Relaxed structures: Fm-3m Pd(100) on I4/mmm BaO2(001)

2 cells of Pd(100) on 1 of BaO2(001), with [010] along [100]; the film is strained by −2.7% and −2.7% in the plane and +4.0% along its normal. The learned potential PET-MAD placed the film on the substrate, for up to three pairs of terminations. DFT then relaxed up to 6 Å on each side of the interface, with the rest of the substrate held and the rest of the film rigid, and the same atoms of each slab alone.

The interface (Ba6O12Pd12), relaxed in r2SCAN+rVV10:
30
Lattice="3.7904 0 0 0 3.7904 0 0 0 44.8" pbc="T T F"
O 3.787 3.781 7.025
Ba 1.89 1.881 7.784
O 3.784 3.783 8.519
O 1.892 1.896 10.422
Ba 3.787 3.784 11.164
O 1.895 1.895 11.901
O 0 0 13.818
Ba 1.895 1.895 14.563
O 0 0 15.308
O 1.895 1.895 17.224
Ba 0 0 17.969
O 1.895 1.895 18.714
O 0 0 20.631
Ba 1.894 1.891 21.369
O 3.783 3.783 22.11
O 1.804 1.843 24.042
Ba 3.779 3.764 24.748
O 1.992 1.906 25.545
Pd 1.05 1.477 27.681
Pd 2.949 3.375 27.82
Pd 2.963 1.474 29.785
Pd 1.062 3.373 29.786
Pd 1.062 1.474 31.833
Pd 2.957 3.368 31.811
Pd 2.955 1.471 33.854
Pd 1.06 3.366 33.854
Pd 1.056 1.465 35.871
Pd 2.951 3.36 35.871
Pd 2.95 1.465 37.878
Pd 1.055 3.36 37.878

The strained slab of Fm-3m Pd(100) alone (Pd12), relaxed in r2SCAN+rVV10:
12
Lattice="3.7904 0 0 0 3.7904 0 0 0 24" pbc="T T F"
Pd 1.039 1.448 6.917
Pd 2.935 3.343 6.918
Pd 2.933 1.449 8.937
Pd 1.038 3.344 8.937
Pd 1.037 1.45 10.975
Pd 2.933 3.345 10.975
Pd 2.932 1.45 13.001
Pd 1.036 3.345 13.001
Pd 1.032 1.444 15.017
Pd 2.927 3.339 15.017
Pd 2.926 1.444 17.024
Pd 1.031 3.339 17.024
